Relaxed structures from a DFT study of these cases:
- atomic N on the Al/Sc-terminated Al3Sc(111) surface; 1.1 N atoms/nm²
- subsurface interstitial N under the Al/Sc-terminated Al3Sc(111) surface; 1.1 N atoms/nm²
- inward diffusion of N at the Al/Sc-terminated Al3Sc(111) surface; 1.1 N atoms/nm²
- outward diffusion of N at the Al/Sc-terminated Al3Sc(111) surface; 1.1 N atoms/nm²
- the transition state for diffusion of N into the Al/Sc-terminated Al3Sc(111) surface; 1.1 N atoms/nm²

They can include metastable forms, forms that only their symmetry keeps from distorting, and reference structures, such as a clean host or a free molecule. Many lattices were held, and may come from another functional. Learned potentials proposed many of the starting structures, and made any amorphous part.

A slab (54 Al, 1 N and 18 Sc atoms), relaxed in rev-vdW-DF2 with the first 24 atoms held:
73
Lattice="10.0212 0 0 -5.0106 8.6786 0 0 0 25.3" pbc="T T F"
Sc 3.34 0 5.5
Al 8.351 0 5.5
Al 0.835 1.446 5.5
Al 5.846 1.446 5.5
Sc -1.67 2.893 5.5
Al 3.34 2.893 5.5
Al 0.835 4.339 5.5
Al 5.846 4.339 5.5
Al -1.67 5.786 5.5
Sc 3.34 5.786 5.5
Al -4.176 7.232 5.5
Al 0.835 7.232 5.5
Al 1.67 0 7.862
Sc 6.681 0 7.862
Al -0.835 1.446 7.862
Al 4.176 1.446 7.862
Sc 1.67 2.893 7.862
Al 6.681 2.893 7.862
Al -0.835 4.339 7.862
Al 4.175 4.339 7.862
Sc -3.34 5.786 7.862
Al 1.67 5.786 7.862
Al -0.835 7.232 7.862
Al 4.175 7.232 7.862
Sc -0.003 0.007 10.241
Al 7.515 1.438 10.215
Al 2.503 1.456 10.239
Al 0.018 2.89 10.218
Al 2.519 4.345 10.242
Al -2.513 4.357 10.232
Al 5.029 5.801 10.238
Al -2.519 7.236 10.229
Al 2.502 7.235 10.24
Al -0.001 8.672 10.246
Sc 5.023 2.901 10.259
Sc -0.005 5.78 10.255
Sc 3.331 0.001 12.627
Al 0.842 1.438 12.609
Al 5.826 1.442 12.595
Sc 8.375 2.846 12.58
Al 3.328 2.896 12.626
Al 0.847 4.354 12.601
Al 5.844 4.358 12.639
Al -1.69 5.805 12.627
Sc 3.352 5.793 12.63
Al 0.832 7.232 12.634
Al -4.187 7.261 12.615
Al 3.332 8.665 12.597
N -2.522 4.385 13.844
Sc 6.656 0.069 14.93
Sc 1.624 2.943 14.933
Al 1.667 0.081 15.037
Al 4.123 1.476 15.01
Al 9.161 1.486 15.029
Al 6.689 2.931 15.038
Al -0.86 4.362 15.029
Al 4.104 4.409 15.032
Al 1.669 5.847 15.008
Al -0.861 7.328 15.033
Al 4.103 7.281 15.043
Sc 6.609 5.89 15.065
Sc -0.022 0.05 17.317
Sc 4.982 2.972 17.273
Sc -0.051 5.849 17.279
Al 4.968 0.082 17.485
Al 2.477 1.503 17.503
Al 7.489 1.523 17.529
Al -0.052 2.956 17.497
Al 2.458 4.416 17.517
Al 2.478 7.289 17.509
Al -2.527 4.379 17.579
Al 4.923 5.847 17.575
Al -2.518 7.326 17.596

A slab (54 Al, 1 N and 18 Sc atoms), relaxed in rev-vdW-DF2 with the first 24 atoms held:
73
Lattice="10.0212 0 0 -5.0106 8.6786 0 0 0 25.3" pbc="T T F"
Sc 3.34 0 5.5
Al 8.351 0 5.5
Al 0.835 1.446 5.5
Al 5.846 1.446 5.5
Sc -1.67 2.893 5.5
Al 3.34 2.893 5.5
Al 0.835 4.339 5.5
Al 5.846 4.339 5.5
Al -1.67 5.786 5.5
Sc 3.34 5.786 5.5
Al -4.176 7.232 5.5
Al 0.835 7.232 5.5
Al 1.67 0 7.862
Sc 6.681 0 7.862
Al -0.835 1.446 7.862
Al 4.176 1.446 7.862
Sc 1.67 2.893 7.862
Al 6.681 2.893 7.862
Al -0.835 4.339 7.862
Al 4.175 4.339 7.862
Sc -3.34 5.786 7.862
Al 1.67 5.786 7.862
Al -0.835 7.232 7.862
Al 4.175 7.232 7.862
Sc -0.001 0.004 10.243
Al 5.036 0 10.239
Al 2.495 1.468 10.238
Sc 5.007 2.876 10.228
Al 2.51 4.337 10.245
Sc 0.013 5.784 10.231
Al 5.009 5.782 10.246
Al 2.51 7.238 10.25
Al -2.509 7.281 10.188
Al 7.528 1.462 10.268
Al 0.002 2.897 10.266
Al 7.505 4.335 10.254
Al -1.737 5.869 12.421
Sc 3.344 0.04 12.591
Al 8.348 0.001 12.632
Al 0.814 1.425 12.63
Al 5.877 1.419 12.63
Al 3.352 2.875 12.613
Al 0.899 4.318 12.624
Al 5.787 4.282 12.6
Al 0.838 7.206 12.604
Al 5.85 7.221 12.609
Sc -1.657 2.98 12.735
Sc 3.335 5.765 12.657
N -1.406 5.344 14.163
Sc 6.697 5.641 14.941
Al 4.187 1.327 15.05
Sc 1.707 2.775 14.975
Al -0.795 7.04 14.981
Al -3.258 8.556 15.031
Sc 1.662 8.558 14.969
Al 9.188 1.364 15.053
Al 6.684 2.739 15.078
Al 4.16 4.261 15.055
Al 1.721 5.678 15.109
Al 4.169 7.127 15.061
Al -0.779 4.06 15.341
Sc -4.947 8.581 17.322
Sc 5.046 2.779 17.355
Al 2.573 1.31 17.539
Sc 0.097 5.684 17.513
Al 5.044 5.678 17.548
Al -2.43 7.121 17.506
Al 2.59 7.144 17.532
Al 7.586 1.348 17.575
Al 2.582 4.237 17.584
Al 7.553 4.222 17.605
Al 0.029 8.576 17.562
Al 0.087 2.757 17.686

A slab (54 Al, 1 N and 18 Sc atoms), relaxed in rev-vdW-DF2 with the first 24 atoms held:
73
Lattice="10.0212 0 0 -5.0106 8.6786 0 0 0 25.3" pbc="T T F"
Sc 3.34 0 5.5
Al 8.351 0 5.5
Al 0.835 1.446 5.5
Al 5.846 1.446 5.5
Sc -1.67 2.893 5.5
Al 3.34 2.893 5.5
Al 0.835 4.339 5.5
Al 5.846 4.339 5.5
Al -1.67 5.786 5.5
Sc 3.34 5.786 5.5
Al -4.176 7.232 5.5
Al 0.835 7.232 5.5
Al 1.67 0 7.862
Sc 6.681 0 7.862
Al -0.835 1.446 7.862
Al 4.176 1.446 7.862
Sc 1.67 2.893 7.862
Al 6.681 2.893 7.862
Al -0.835 4.339 7.862
Al 4.175 4.339 7.862
Sc -3.34 5.786 7.862
Al 1.67 5.786 7.862
Al -0.835 7.232 7.862
Al 4.175 7.232 7.862
Al 5.033 0.007 10.25
Al 7.528 1.444 10.245
Sc 5.013 2.877 10.241
Al -2.501 4.331 10.234
Sc 0.03 5.812 10.191
Al 5.014 5.777 10.25
Al -2.499 7.286 10.178
Sc 0.012 0.004 10.259
Al 2.502 1.463 10.258
Al 0.013 2.916 10.311
Al 2.507 4.336 10.252
Al 2.525 7.231 10.251
Al -1.743 5.869 12.387
Al 5.855 1.395 12.642
Al 3.359 2.865 12.645
Al 5.794 4.287 12.601
Al 0.846 7.214 12.622
Al 5.86 7.19 12.627
Al 3.368 8.627 12.635
Sc -1.663 8.677 12.645
Al 0.841 1.453 12.669
Sc 8.322 2.895 12.714
Sc 3.312 5.732 12.661
Al 0.728 4.403 12.778
N -1.03 4.728 13.644
Sc -3.138 5.62 14.851
Sc 1.751 8.57 14.971
Al 4.257 1.332 15.093
Al -0.767 1.355 15.073
Al 6.718 2.749 15.104
Sc 1.792 2.758 15.058
Al 4.26 4.284 15.072
Al 1.777 5.686 15.127
Al 4.271 7.087 15.056
Al -0.727 7.212 15.104
Al -3.239 8.543 15.055
Al -0.735 4.074 15.348
Sc -4.904 8.568 17.344
Sc 5.089 2.795 17.404
Sc 0.113 5.694 17.444
Al 5.133 5.683 17.521
Al 2.629 7.126 17.539
Al 2.62 1.304 17.562
Al 7.631 1.34 17.586
Al -2.417 4.231 17.584
Al 2.635 4.271 17.617
Al -2.401 7.126 17.565
Al 0.084 8.592 17.569
Al 0.109 2.749 17.691
